Relaxed structures from a DFT study of these cases:
- C on O's site with added H near the interface of amorphous SiO2 on amorphous InGaZnO4 (model 2)
- C on O's site near the interface of amorphous SiO2 on amorphous InGaZnO4 (model 2)

They can include metastable forms and reference structures, such as a clean host or a free molecule. Learned potentials proposed many of the starting structures, and made any amorphous part.

A periodic cell (CGa20HIn20O149Si35Zn20, net moment 1 μB), relaxed in r2SCAN:
246
Lattice="11 0 0 0 11 0 0 0 26.7144" pbc="T T T"
In 10.99 8.99 0.043
O 6.993 1.452 0.13
In 8.428 5.821 0.141
O 3.494 8.994 0.13
Zn 9.028 1.112 0.221
O 7.235 3.958 0.548
Zn 10.722 3.478 0.609
O 6.691 6.918 0.755
O 6.769 9.486 0.909
Zn 5.911 0.204 1.003
O 9.739 10.486 0.975
Ga 2.544 10.463 1.089
Zn 2.659 7.497 1.229
O 9.71 7.723 1.239
Zn 2.357 2.493 1.727
O 3.959 6.186 1.71
O 9.543 2.352 1.777
O 1.441 9.119 1.809
O 4.235 10.979 1.777
O 1.029 4.012 2.005
O 1.63 0.788 2.139
O 9.094 5.278 2.106
In 8.473 9.162 2.238
Zn 10.564 0.662 2.432
Zn 10.704 6.531 2.367
In 7.895 3.388 2.562
In 5.72 6.619 2.611
O 1.492 6.781 2.945
O 3.526 3.252 2.993
In 2.838 5.181 3.192
O 6.612 1.908 3.295
Ga 4.585 10.176 3.435
O 7.483 7.579 3.459
O 8.952 10.73 3.52
O 6.755 5.012 3.649
Ga 1.668 8.531 3.632
O 3.571 8.665 3.707
In 0.065 3.528 3.782
Ga 8.504 5.922 3.843
O 6.381 10.101 3.769
Zn 4.842 2.31 3.997
Zn 1.936 0.753 4.237
O 0.167 1.552 4.231
Ga 7.376 0.596 4.39
O 9.142 4.002 4.373
O 10.073 6.705 4.419
O 3.885 0.543 4.458
O 4.447 6.176 4.467
O 0.963 9.934 4.633
O 1.563 4.573 5.054
Zn 6.922 8.612 5.136
Zn 10.099 10.987 5.128
Ga 5.767 5.078 5.342
Ga 3.747 7.629 5.498
O 8.646 1.259 5.609
O 4.623 3.546 5.603
O 1.833 7.702 5.571
O 5.049 8.927 5.992
Ga 2.793 3.513 6.058
In 0.28 6.275 6.09
O 8.354 9.5 6.123
O 6.189 0.912 6.187
O 2.382 1.699 6.22
O 6.695 6.705 6.157
In 9.026 3.161 6.36
O 7.075 4.2 6.434
In 4.33 0.002 6.478
Ga 1.146 9.395 6.485
O 10.978 10.854 6.916
O 9.607 5.21 7.039
O 3.992 6.601 7.133
Zn 7.849 0.324 7.247
Zn 6.13 2.643 7.221
Ga 0.901 1.374 7.34
O 10.903 2.904 7.31
Ga 7.816 5.771 7.319
O 2.732 9.841 7.286
Zn 5.597 7.676 7.523
O 10.968 8.263 7.542
Ga 9.167 8.839 7.595
O 2.79 3.984 7.829
O 8.022 2.203 8.09
O 1.084 6.041 8.264
Ga 2.954 5.773 8.371
O 8.491 7.308 8.363
Zn 0.007 4.406 8.498
O 4.515 0.597 8.563
Zn 3.364 2.367 8.773
O 8.393 10.097 8.787
O 1.704 1.258 8.999
O 5.447 3.099 8.977
O 7.078 5.424 9.068
O 5.458 8.686 9.074
In 3.609 9.713 9.184
Ga 0.671 7.698 9.342
Ga 8.625 2.656 9.745
O 2.574 7.793 9.677
Ga 5.629 4.673 9.905
Ga 8.695 6.162 9.86
O 10.05 1.542 10.024
O 9.462 4.378 9.952
O 3.91 5.498 9.999
Zn 9.81 10.641 10.056
In 7.058 9.078 10.279
O 0.261 9.351 10.264
In 5.357 1.421 10.395
Ga 0.797 2.002 10.385
O 1.218 3.828 10.551
O 10.51 6.757 10.594
O 3.641 2.535 10.749
O 7.422 2.177 11.092
O 7.92 7.255 11.149
O 3.444 10.547 11.072
Ga 3.536 7.168 11.235
O 6.053 10.675 11.338
Ga 2.938 4.081 11.395
Zn 10.85 4.907 11.412
O 8.694 9.871 11.569
O 5.877 4.789 11.746
In 1.536 10.096 11.749
O 5.192 7.885 11.9
O 0.872 1.103 11.978
O 2.703 5.799 12.27
In 9.63 8.091 12.282
In 7.563 0.447 12.54
O 2.643 8.34 12.477
Zn 7.097 3.509 12.604
In 6.659 6.52 12.705
In 4.397 9.746 12.801
O 10.674 3.778 13.111
O 2.912 3.435 13.193
O 8.266 4.957 13.2
O 6.192 2.053 13.445
O 10.534 6.313 13.387
Zn 1.37 7.111 13.38
O 0.256 9.053 13.392
In 1.184 2.264 13.596
O 8.065 7.828 13.785
O 2.346 10.65 13.807
O 8.95 0.823 13.924
Si 9.759 4.911 13.89
In 3.519 5.112 14.185
O 5.706 10.681 14.174
O 5.347 6.222 14.427
Si 1.102 9.929 14.534
Si 5.669 1.22 14.737
O 0.117 0.066 15.116
O 2.205 6.488 15.144
Si 9.491 0.103 15.237
O 4.174 1.617 15.233
Si 8.169 8.195 15.361
O 1.65 2.667 15.499
O 8.867 9.632 15.517
O 8.434 3.507 15.64
O 4.083 8.239 15.607
C 9.588 4.421 15.744
Si 5.341 7.219 15.742
O 1.513 8.944 15.745
O 6.648 8.113 15.925
O 6.681 1.546 15.981
H 10.486 3.844 16.006
Si 3.124 2.499 16.067
Si 2.579 7.789 16.069
O 3.851 4.042 16.165
O 9.009 7.132 16.235
O 9.21 1.037 16.521
Si 8.073 2.176 16.531
O 5.083 6.223 16.99
Si 9.267 5.768 17.07
Si 4.586 4.769 17.469
O 2.986 1.97 17.567
O 2.598 7.552 17.649
O 5.805 3.88 17.978
O 7.981 5.3 17.95
O 8.021 2.627 18.084
O 10.43 6.111 18.156
O 0.651 0.78 18.395
Si 7.304 3.972 18.594
Si 1.915 1.778 18.747
O 3.54 4.887 18.669
O 1.305 3.191 19.24
Si 2.517 7.928 19.221
O 9.818 9.761 19.263
O 2.933 9.46 19.497
Si 10.786 0.052 19.572
Si 10.772 6.528 19.696
O 1.034 7.532 19.696
O 2.842 1.098 19.89
O 3.532 7.047 20.1
O 7.334 3.988 20.199
Si 3.705 5.454 20.191
O 9.848 1.129 20.357
O 9.619 7.41 20.434
O 0.064 5.145 20.508
Si 2.512 10.649 20.524
Si 9.232 8.976 20.608
O 0.914 10.552 20.639
Si 1.178 3.969 20.659
O 5.164 5.246 20.778
O 7.641 9.041 20.964
O 2.577 4.697 21.051
Si 6.413 4.485 21.436
Si 9.332 0.577 21.802
O 0.906 2.824 21.766
O 9.771 9.966 21.833
O 7.71 0.53 21.892
O 3.166 10.594 21.97
O 5.821 3.222 22.249
Si 7.184 10.003 22.223
O 5.593 9.86 22.308
O 7.223 5.502 22.357
O 9.986 1.484 22.96
Si 4.365 10.612 23.031
Si 0.413 2.233 23.183
O 9.561 4.987 23.418
O 8.774 7.41 23.378
O 4.896 1.074 23.459
Si 5.297 2.62 23.636
Si 8.213 5.893 23.573
O 7.799 9.736 23.707
O 1.357 1.195 24.016
O 3.934 3.346 24.187
O 0.426 3.461 24.211
O 0.911 5.978 24.272
O 3.823 9.866 24.344
Si 8.836 8.68 24.386
Si 10.737 4.875 24.5
O 6.461 2.861 24.75
O 3.203 7.3 24.787
O 10.284 9.173 24.823
O 7.55 5.666 24.996
Si 2.034 6.338 25.381
O 5.561 8.316 25.438
Si 3.972 8.62 25.354
Si 1.201 1.229 25.648
Si 3.45 3.496 25.722
O 8.132 8.222 25.799
O 2.726 4.926 25.917
O 10.221 4.882 26.056
O 10.784 1.797 26.185
O 2.379 2.321 26.242
O 1.531 10.767 26.247
Si 6.374 2.921 26.375
Si 6.705 8.257 26.55
O 1.29 7.119 26.585
O 4.757 3.163 26.668

A periodic cell (CGa20HIn20O149Si35Zn20, charge +3), relaxed in r2SCAN:
246
Lattice="11 0 0 0 11 0 0 0 26.7144" pbc="T T T"
In 10.986 9.01 0.023
In 8.436 5.847 0.131
Zn 9.032 1.142 0.229
O 7.004 1.485 0.158
O 3.505 8.997 0.151
Zn 10.75 3.507 0.576
O 7.239 3.986 0.558
O 6.695 6.925 0.759
Zn 5.887 0.197 0.921
O 6.75 9.488 0.908
O 9.733 10.508 0.972
Ga 2.548 10.466 1.087
Zn 2.656 7.504 1.221
O 9.709 7.745 1.228
Zn 2.388 2.495 1.714
O 3.945 6.19 1.724
O 4.239 0.004 1.768
O 9.603 2.4 1.835
O 1.444 9.127 1.818
O 1.066 4.04 1.982
O 1.633 0.796 2.148
O 9.109 5.303 2.107
In 8.466 9.174 2.211
Zn 10.716 6.563 2.338
Zn 10.585 0.643 2.417
In 7.899 3.418 2.546
In 5.715 6.627 2.598
O 1.477 6.791 2.994
O 3.464 3.228 3.092
In 2.813 5.179 3.176
O 6.633 1.95 3.32
Ga 4.596 10.191 3.413
O 7.468 7.6 3.451
O 8.966 10.723 3.515
O 6.762 5.034 3.647
Ga 1.677 8.554 3.623
In 0.018 3.478 3.672
O 3.578 8.68 3.733
Ga 8.505 5.959 3.819
O 6.383 10.117 3.786
Zn 4.861 2.314 4
Zn 1.953 0.764 4.211
Ga 7.407 0.604 4.345
O 0.179 1.548 4.266
O 3.897 0.548 4.45
O 9.162 4.036 4.375
O 10.047 6.77 4.42
O 4.439 6.176 4.482
O 0.982 9.933 4.654
O 1.531 4.562 5.056
Zn 6.926 8.629 5.124
Zn 10.114 10.983 5.117
Ga 5.78 5.096 5.328
Ga 3.754 7.636 5.497
O 8.644 1.253 5.598
O 4.648 3.556 5.636
O 1.836 7.7 5.62
Ga 2.8 3.505 6.013
In 0.31 6.238 5.982
O 5.049 8.934 6.018
O 8.351 9.509 6.14
O 6.171 0.932 6.209
O 2.402 1.697 6.214
O 6.698 6.731 6.162
In 9.022 3.159 6.319
O 7.1 4.231 6.427
In 4.33 0.008 6.457
Ga 1.162 9.393 6.496
O 10.978 10.85 6.922
O 9.643 5.239 7.016
Zn 7.832 0.325 7.213
Zn 6.103 2.681 7.18
O 3.995 6.623 7.168
Ga 0.904 1.38 7.291
O 10.867 2.884 7.34
Ga 7.841 5.798 7.287
O 2.74 9.867 7.307
Zn 5.606 7.698 7.524
O 10.997 8.307 7.626
Ga 9.197 8.854 7.586
O 2.768 3.951 7.807
O 7.98 2.216 8.06
Ga 2.963 5.713 8.333
O 1.117 6.05 8.311
Zn 10.984 4.456 8.406
O 8.508 7.323 8.36
O 4.534 0.609 8.585
Zn 3.366 2.364 8.78
O 8.412 10.109 8.788
O 1.717 1.252 8.962
O 5.424 3.135 8.968
O 7.099 5.431 9.055
O 5.46 8.673 9.109
In 3.636 9.74 9.177
Ga 0.675 7.685 9.349
Ga 8.622 2.683 9.677
Ga 8.708 6.166 9.837
O 2.535 7.919 9.801
O 9.476 4.381 9.942
Ga 5.626 4.719 9.867
O 10.025 1.557 9.96
O 3.885 5.512 10.006
Zn 9.828 10.665 10.041
In 7.101 9.108 10.226
Ga 0.767 2.021 10.287
In 5.391 1.45 10.36
O 0.145 9.259 10.439
O 1.267 3.796 10.623
O 10.521 6.718 10.592
O 3.672 2.539 10.809
O 7.443 2.188 11.067
O 7.954 7.288 11.124
O 3.46 10.567 11.089
Ga 3.521 7.215 11.266
O 6.081 10.7 11.335
Ga 2.99 4.118 11.393
Zn 10.891 4.898 11.362
O 8.688 9.919 11.565
O 5.894 4.832 11.718
In 1.564 10.082 11.742
O 0.776 1.047 11.839
O 5.204 7.874 11.896
In 9.698 8.15 12.179
O 2.717 5.834 12.291
In 7.625 0.49 12.502
Zn 7.084 3.528 12.519
O 2.704 8.422 12.607
In 6.7 6.546 12.669
In 4.53 9.754 12.715
O 10.774 3.737 13.159
O 8.306 4.909 13.212
O 2.955 3.476 13.275
In 1.392 2.136 13.395
O 6.229 2.074 13.434
O 10.576 6.312 13.37
Zn 1.371 7.199 13.456
O 0.256 9.102 13.451
O 8.118 7.825 13.735
Si 9.834 4.899 13.804
O 2.156 10.96 13.807
O 8.833 0.71 14.083
In 3.534 5.208 14.186
O 5.691 10.698 14.192
O 5.404 6.197 14.418
Si 1.068 10.032 14.562
Si 5.686 1.239 14.704
O 4.194 1.647 15.233
O 2.236 6.56 15.172
O 0.061 0.075 15.29
Si 8.231 8.08 15.325
Si 9.436 10.982 15.354
O 1.627 2.45 15.51
O 8.833 3.28 15.647
O 4.18 8.251 15.594
O 8.959 9.471 15.623
C 9.413 4.413 15.684
Si 5.391 7.187 15.744
O 1.667 9.07 15.702
O 6.74 8.004 15.947
O 6.663 1.65 15.972
H 1.07 1.795 15.978
Si 3.197 2.482 16.138
O 9.072 6.918 16.091
Si 2.663 7.872 16.076
O 3.739 4.053 16.2
O 9.099 0.863 16.681
Si 8.047 2.046 16.657
O 5.061 6.191 16.969
Si 9.237 5.727 17.161
Si 4.518 4.784 17.511
O 2.941 1.948 17.596
O 2.653 7.637 17.649
O 7.881 5.301 17.918
O 5.734 3.852 17.976
O 8 2.691 18.101
O 10.383 6.059 18.218
O 0.639 0.839 18.425
Si 7.21 3.996 18.638
O 3.493 4.935 18.706
Si 1.911 1.801 18.847
Si 2.518 7.976 19.232
O 1.331 3.238 19.281
O 9.815 9.785 19.271
O 2.917 9.505 19.519
Si 10.765 0.081 19.604
O 1.021 7.549 19.635
Si 10.772 6.548 19.754
O 2.858 1.123 19.951
O 3.509 7.091 20.129
O 7.297 4.007 20.219
Si 3.688 5.503 20.241
O 9.819 1.162 20.366
O 9.614 7.44 20.448
O 0.076 5.175 20.56
Si 9.217 9.009 20.627
Si 2.505 10.668 20.58
Si 1.188 3.998 20.721
O 0.904 10.599 20.658
O 5.167 5.289 20.761
O 7.627 9.067 20.968
O 2.583 4.729 21.11
Si 6.387 4.527 21.475
Si 9.306 0.609 21.821
O 0.908 2.828 21.787
O 9.762 10.002 21.838
O 7.686 0.554 21.897
O 3.136 10.593 22.025
Si 7.159 10.026 22.232
O 5.787 3.268 22.271
O 5.569 9.876 22.313
O 7.221 5.547 22.356
O 9.97 1.512 22.973
Si 4.359 10.63 23.063
Si 0.4 2.245 23.209
O 9.557 5.01 23.414
O 8.779 7.44 23.38
O 4.891 1.097 23.462
Si 8.215 5.926 23.578
Si 5.28 2.642 23.657
O 7.782 9.759 23.711
O 1.346 1.208 24.036
O 3.916 3.361 24.209
O 0.416 3.48 24.227
O 0.906 5.999 24.27
Si 8.829 8.71 24.387
O 3.833 9.902 24.391
Si 10.731 4.9 24.497
O 6.448 2.881 24.767
O 3.188 7.321 24.796
O 10.274 9.218 24.818
O 7.546 5.689 24.996
Si 2.023 6.355 25.386
O 5.556 8.307 25.436
Si 3.971 8.629 25.366
Si 1.198 1.239 25.665
Si 3.442 3.519 25.743
O 8.132 8.241 25.803
O 2.709 4.944 25.938
O 10.219 4.911 26.056
O 10.783 1.813 26.208
O 2.378 2.332 26.271
O 1.522 10.774 26.262
Si 6.369 2.949 26.389
Si 6.7 8.258 26.543
O 1.276 7.134 26.596
O 4.751 3.187 26.696

A periodic cell (CGa20HIn20O149Si35Zn20, charge +3), relaxed in r2SCAN:
246
Lattice="11 0 0 0 11 0 0 0 26.7144" pbc="T T T"
O 4.755 3.198 0.007
In 10.983 9.018 0.027
In 8.432 5.852 0.135
O 3.514 9.006 0.141
Zn 9.033 1.164 0.242
O 7.01 1.494 0.19
Zn 10.76 3.525 0.595
O 7.251 3.99 0.581
O 6.683 6.925 0.754
Zn 5.881 0.19 0.906
O 6.749 9.489 0.908
O 9.729 10.527 0.981
Ga 2.554 10.466 1.075
Zn 2.665 7.508 1.207
O 9.714 7.776 1.253
Zn 2.389 2.507 1.719
O 3.945 6.195 1.73
O 4.234 0.022 1.768
O 1.457 9.13 1.813
O 9.625 2.419 1.874
O 1.074 4.048 2.003
O 1.623 0.802 2.137
O 9.117 5.329 2.123
In 8.467 9.216 2.22
Zn 10.716 6.58 2.346
Zn 10.587 0.661 2.423
In 7.922 3.448 2.579
In 5.72 6.646 2.596
O 1.477 6.795 2.993
O 3.442 3.229 3.131
In 2.813 5.191 3.183
O 6.649 2.002 3.369
O 7.476 7.637 3.438
Ga 4.61 10.217 3.415
O 8.976 10.779 3.532
Ga 1.689 8.551 3.612
In 0.035 3.487 3.704
O 6.781 5.067 3.651
O 3.593 8.701 3.725
Ga 8.516 5.996 3.836
O 6.4 10.174 3.781
Zn 4.871 2.347 4.011
Zn 1.973 0.732 4.151
O 0.252 1.57 4.337
Ga 7.418 0.657 4.396
O 9.191 4.068 4.413
O 3.89 0.572 4.455
O 4.456 6.199 4.475
O 10.046 6.806 4.463
O 0.995 9.932 4.635
Zn 10.119 0.021 5.126
O 1.536 4.574 5.086
Zn 6.952 8.675 5.099
Ga 5.801 5.132 5.33
Ga 3.778 7.668 5.481
O 8.676 1.318 5.646
O 1.858 7.694 5.62
O 4.661 3.598 5.651
Ga 2.827 3.541 6.011
O 5.069 8.975 5.996
In 0.273 6.264 6.054
O 6.753 6.773 6.122
O 8.347 9.562 6.14
O 6.197 0.964 6.219
O 2.53 1.732 6.381
In 9.078 3.227 6.396
O 7.113 4.263 6.418
In 4.342 0.031 6.457
Ga 1.172 9.369 6.466
O 10.986 10.82 6.91
O 9.655 5.242 7.112
O 4.088 6.65 7.139
Zn 7.86 0.398 7.248
Zn 6.148 2.716 7.177
Ga 0.939 1.315 7.29
Ga 7.876 5.835 7.264
O 2.735 9.869 7.292
O 10.935 2.845 7.352
Zn 5.689 7.753 7.485
O 10.97 8.293 7.583
Ga 9.185 8.896 7.584
O 2.732 4.053 7.824
O 8.032 2.303 8.134
Zn 0.703 4.229 8.335
Ga 3.024 5.88 8.346
O 1.163 6.109 8.254
O 8.479 7.383 8.383
O 4.529 0.576 8.569
Zn 3.345 2.324 8.674
O 8.405 10.164 8.789
O 5.412 3.127 8.94
O 1.673 1.216 8.996
O 7.074 5.473 8.995
O 5.461 8.678 9.087
In 3.623 9.71 9.164
Ga 0.633 7.7 9.318
O 2.529 7.857 9.734
Ga 8.561 2.717 9.814
Ga 5.631 4.72 9.803
Ga 8.655 6.177 9.845
O 3.898 5.516 10.007
O 9.987 1.608 10.101
Zn 9.785 10.707 10.076
In 7.082 9.137 10.215
In 5.318 1.405 10.347
Ga 0.764 1.995 10.346
O 1.227 3.835 10.399
O 0.12 9.283 10.386
O 9.109 4.418 10.52
O 10.492 6.721 10.545
O 3.596 2.525 10.676
O 7.308 2.117 11.102
O 7.9 7.303 11.13
O 3.409 10.543 11.062
Ga 2.974 4.115 11.31
Zn 10.942 4.928 11.301
Ga 3.446 7.204 11.278
O 6.006 10.66 11.361
O 8.651 9.913 11.575
O 5.919 4.881 11.666
In 1.508 10.088 11.726
O 0.857 1.093 11.92
O 5.107 7.911 11.882
H 8.673 4.582 12.018
In 9.656 8.139 12.183
O 2.61 5.805 12.254
Zn 6.754 3.438 12.512
In 7.52 0.434 12.563
In 6.566 6.633 12.639
O 2.63 8.396 12.565
In 4.405 9.774 12.767
O 8.452 4.692 13.023
O 3.115 3.424 13.092
O 10.961 3.771 13.107
O 10.545 6.307 13.379
Zn 1.353 7.16 13.449
O 0.231 9.076 13.398
O 6.158 2.017 13.521
In 1.518 2.08 13.538
O 8.094 7.715 13.722
Si 9.971 4.829 13.802
O 2.229 10.822 13.804
O 8.792 0.694 14.072
In 3.448 5.087 14.208
O 5.646 10.656 14.224
O 5.351 6.158 14.389
Si 1.062 9.967 14.543
Si 5.607 1.185 14.795
O 0.053 0.033 15.198
O 2.202 6.49 15.166
O 4.125 1.596 15.284
Si 8.209 8.031 15.308
Si 9.441 10.948 15.313
O 1.7 2.791 15.4
O 8.96 9.421 15.546
O 8.801 3.259 15.633
O 4.133 8.194 15.575
C 9.43 4.358 15.677
Si 5.364 7.15 15.722
O 1.592 8.967 15.682
O 6.704 8.001 15.887
O 6.633 1.589 16.027
Si 3.102 2.535 16.11
O 9.029 6.857 16.081
Si 2.624 7.803 16.077
O 3.875 4.041 16.182
O 9.093 0.802 16.653
Si 8.038 1.981 16.674
O 5.127 6.18 16.981
Si 9.28 5.69 17.166
Si 4.587 4.756 17.506
O 2.893 1.996 17.578
O 2.639 7.601 17.652
O 5.794 3.836 18.011
O 7.961 5.234 17.957
O 8.035 2.627 18.119
O 10.428 6.085 18.196
O 0.592 0.808 18.418
Si 7.266 3.941 18.671
O 3.529 4.904 18.679
Si 1.852 1.798 18.792
Si 2.532 7.957 19.238
O 1.263 3.222 19.272
O 9.782 9.772 19.283
O 2.943 9.484 19.523
Si 10.753 0.057 19.607
O 1.034 7.553 19.663
Si 10.784 6.549 19.754
O 2.805 1.119 19.903
O 3.526 7.054 20.114
Si 3.702 5.464 20.214
O 7.338 3.961 20.255
O 9.824 1.14 20.391
O 9.611 7.425 20.445
Si 2.496 10.668 20.55
O 0.073 5.176 20.561
Si 9.207 8.99 20.639
O 0.898 10.545 20.644
Si 1.175 3.983 20.706
O 5.179 5.241 20.748
O 7.619 9.045 20.989
O 2.586 4.697 21.075
Si 6.399 4.499 21.481
Si 9.31 0.587 21.84
O 0.896 2.836 21.801
O 7.689 0.539 21.916
O 9.756 9.976 21.857
O 3.14 10.638 21.997
Si 7.153 10.014 22.243
O 5.801 3.249 22.293
O 5.562 9.876 22.316
O 7.213 5.538 22.364
O 9.974 1.491 22.994
Si 4.347 10.635 23.051
Si 0.397 2.244 23.216
O 9.55 5.001 23.426
O 8.781 7.429 23.39
O 4.892 1.087 23.497
Si 8.208 5.917 23.583
Si 5.288 2.631 23.678
O 7.767 9.743 23.727
O 1.35 1.216 24.05
O 3.927 3.36 24.229
O 0.404 3.471 24.247
O 0.906 5.991 24.277
Si 8.827 8.703 24.391
O 3.804 9.884 24.363
Si 10.727 4.895 24.506
O 6.452 2.874 24.794
O 3.197 7.306 24.806
O 10.269 9.22 24.826
O 7.539 5.683 25.003
Si 2.022 6.35 25.391
O 5.561 8.324 25.428
Si 3.972 8.629 25.353
Si 1.199 1.248 25.675
Si 3.449 3.521 25.759
O 8.139 8.228 25.814
O 2.705 4.941 25.953
O 10.218 4.918 26.069
O 10.79 1.824 26.238
O 2.386 2.331 26.289
O 1.516 10.778 26.265
Si 6.374 2.956 26.413
Si 6.7 8.26 26.54
O 1.276 7.138 26.597

A periodic cell (CGa20HIn20O149Si35Zn20, charge +3), relaxed in r2SCAN:
246
Lattice="11 0 0 0 11 0 0 0 26.7144" pbc="T T T"
In 10.976 9.004 0.006
In 8.431 5.851 0.126
O 3.489 8.992 0.125
Zn 9.029 1.138 0.224
O 7.006 1.487 0.17
Zn 10.758 3.504 0.555
O 7.227 3.989 0.567
O 6.678 6.922 0.754
Zn 5.882 0.193 0.911
O 6.738 9.483 0.901
O 9.726 10.503 0.967
Ga 2.543 10.453 1.074
Zn 2.652 7.499 1.201
O 9.699 7.742 1.214
Zn 2.395 2.477 1.71
O 3.935 6.191 1.724
O 9.619 2.404 1.845
O 1.444 9.11 1.811
O 4.235 10.987 1.758
O 1.079 4.029 1.961
O 1.635 0.78 2.144
O 9.11 5.301 2.096
In 8.454 9.172 2.201
Zn 10.713 6.569 2.321
Zn 10.588 0.623 2.41
In 7.899 3.417 2.541
In 5.707 6.626 2.598
O 1.464 6.779 3.009
O 3.458 3.215 3.101
In 2.806 5.168 3.161
O 6.639 1.949 3.315
O 7.46 7.601 3.441
Ga 4.598 10.181 3.405
O 8.964 10.714 3.511
In 0 3.443 3.623
O 6.764 5.034 3.646
Ga 1.678 8.547 3.614
O 3.576 8.673 3.739
Ga 8.501 5.962 3.801
O 6.385 10.115 3.785
Zn 4.871 2.313 3.994
Zn 1.959 0.75 4.21
Ga 7.407 0.605 4.347
O 0.188 1.532 4.263
O 3.902 0.545 4.441
O 9.171 4.04 4.365
O 10.028 6.798 4.395
O 4.443 6.168 4.489
O 0.99 9.916 4.657
O 1.532 4.545 5.027
Zn 6.947 8.628 5.125
Zn 10.117 10.964 5.105
Ga 5.797 5.099 5.334
Ga 3.758 7.63 5.501
O 8.662 1.256 5.588
O 4.667 3.553 5.635
O 1.832 7.679 5.638
In 0.312 6.203 5.903
Ga 2.81 3.503 5.985
O 5.064 8.924 6.008
O 6.198 0.93 6.186
O 2.409 1.7 6.223
O 6.721 6.74 6.161
O 8.376 9.502 6.152
In 9.043 3.158 6.312
O 7.13 4.241 6.432
In 4.362 10.993 6.434
Ga 1.171 9.381 6.506
O 10.974 10.842 6.906
O 9.688 5.23 6.977
Zn 7.854 0.323 7.204
Zn 6.126 2.679 7.168
O 4.001 6.632 7.181
Ga 0.9 1.367 7.286
Ga 7.89 5.817 7.269
O 2.76 9.872 7.279
O 10.871 2.873 7.352
Zn 5.619 7.695 7.529
Ga 9.242 8.876 7.605
O 0.042 8.358 7.707
O 2.757 3.969 7.776
O 8.004 2.202 8.066
Ga 2.955 5.721 8.329
O 8.623 7.301 8.343
Zn 0.036 4.45 8.396
O 1.121 6.067 8.4
O 4.538 0.652 8.537
Zn 3.334 2.348 8.702
O 8.416 10.114 8.796
O 5.478 3.18 8.948
O 1.694 1.201 8.963
O 7.052 5.56 9.021
O 5.451 8.734 9.075
In 3.621 9.794 9.162
Ga 0.681 7.684 9.409
Ga 8.614 2.697 9.69
Ga 5.638 4.76 9.843
O 2.525 7.992 9.838
O 9.42 4.43 9.905
Ga 8.674 6.202 9.852
O 10.043 1.616 10.031
O 3.879 5.539 10.013
Zn 9.796 10.737 10.045
In 7.051 9.177 10.241
In 5.373 1.507 10.325
Ga 0.816 2.029 10.311
O 1.257 3.838 10.487
O 0.09 9.286 10.507
O 3.631 2.575 10.68
O 10.548 6.724 10.764
O 7.425 2.233 11.085
O 7.963 7.372 11.111
O 3.458 10.638 11.061
Ga 2.964 4.165 11.306
Zn 10.841 4.828 11.305
Ga 3.55 7.254 11.262
O 6.05 10.775 11.325
O 8.633 10.028 11.565
O 5.947 4.902 11.682
In 1.586 10.117 11.735
O 0.858 1.105 11.889
O 5.25 7.936 11.854
In 9.703 8.313 12.102
O 2.667 5.907 12.289
Zn 7.05 3.574 12.531
In 7.557 0.554 12.559
O 2.789 8.496 12.588
In 6.712 6.604 12.669
In 4.525 9.818 12.703
O 10.764 3.814 13.019
O 3.079 3.491 13.084
O 8.312 4.931 13.265
Zn 1.532 7.23 13.434
In 1.573 2.063 13.499
O 6.253 2.146 13.518
O 0.307 8.975 13.471
O 8.226 7.803 13.721
O 2.183 10.876 13.809
Si 9.803 4.758 13.884
O 10.649 6.234 13.913
O 8.769 0.625 14.145
In 3.525 5.129 14.196
O 5.688 10.755 14.163
O 5.388 6.212 14.385
Si 1.079 9.979 14.585
Si 5.642 1.279 14.748
H 10.381 6.732 14.707
O 0.043 0.013 15.242
O 4.138 1.68 15.204
O 2.296 6.557 15.174
Si 8.261 8.036 15.325
O 1.679 2.796 15.359
Si 9.438 10.92 15.392
O 4.212 8.254 15.641
O 8.803 3.146 15.721
C 9.404 4.259 15.733
Si 5.404 7.165 15.736
O 1.674 9.03 15.733
O 9.035 9.379 15.671
O 6.766 7.981 15.897
O 6.609 1.591 16.049
Si 3.089 2.562 16.068
O 9.08 6.809 16.058
Si 2.7 7.853 16.111
O 3.846 4.073 16.18
O 9.052 0.742 16.74
Si 8.005 1.929 16.739
O 5.152 6.176 16.979
Si 9.254 5.633 17.179
O 2.877 1.987 17.524
Si 4.566 4.772 17.509
O 2.68 7.607 17.679
O 7.91 5.217 17.944
O 5.747 3.826 18.035
O 7.978 2.595 18.175
O 10.393 6.044 18.209
O 0.586 0.796 18.399
Si 7.221 3.929 18.686
O 3.505 4.944 18.676
Si 1.851 1.789 18.753
O 1.263 3.212 19.244
Si 2.523 7.954 19.261
O 9.795 9.752 19.276
O 2.931 9.479 19.546
Si 10.748 0.052 19.594
O 1.013 7.54 19.635
Si 10.773 6.529 19.756
O 2.815 1.116 19.859
Si 3.682 5.463 20.225
O 3.488 7.053 20.17
O 7.326 3.98 20.265
O 9.803 1.129 20.365
O 9.605 7.409 20.449
Si 2.492 10.686 20.546
O 0.077 5.157 20.561
Si 9.204 8.978 20.63
O 0.894 10.573 20.645
Si 1.172 3.956 20.689
O 5.162 5.242 20.747
O 7.613 9.035 20.97
O 2.582 4.66 21.072
Si 6.378 4.503 21.488
Si 9.294 0.578 21.818
O 0.889 2.798 21.771
O 9.747 9.97 21.845
O 7.673 0.529 21.89
O 3.137 10.685 21.993
Si 7.138 10.004 22.221
O 5.783 3.24 22.282
O 5.546 9.866 22.29
O 7.182 5.543 22.376
O 9.956 1.482 22.973
Si 4.344 10.63 23.044
Si 0.385 2.223 23.193
O 9.533 4.997 23.407
O 8.77 7.427 23.381
O 4.912 1.067 23.512
Si 8.195 5.917 23.58
Si 5.281 2.621 23.671
O 7.749 9.739 23.706
O 1.335 1.195 24.031
O 3.913 3.339 24.214
O 0.395 3.46 24.212
O 0.895 5.979 24.263
O 3.789 9.862 24.34
Si 8.809 8.704 24.378
Si 10.715 4.883 24.481
O 6.446 2.884 24.779
O 3.184 7.289 24.796
O 10.252 9.221 24.81
O 7.534 5.684 25.003
Si 3.955 8.614 25.34
Si 2.01 6.332 25.381
O 5.543 8.312 25.424
Si 1.187 1.226 25.656
Si 3.433 3.5 25.743
O 8.119 8.234 25.8
O 2.692 4.921 25.939
O 10.207 4.9 26.044
O 10.775 1.804 26.206
O 2.371 2.309 26.269
O 1.503 10.76 26.258
Si 6.362 2.948 26.398
Si 6.684 8.253 26.534
O 1.264 7.118 26.59
O 4.74 3.174 26.705
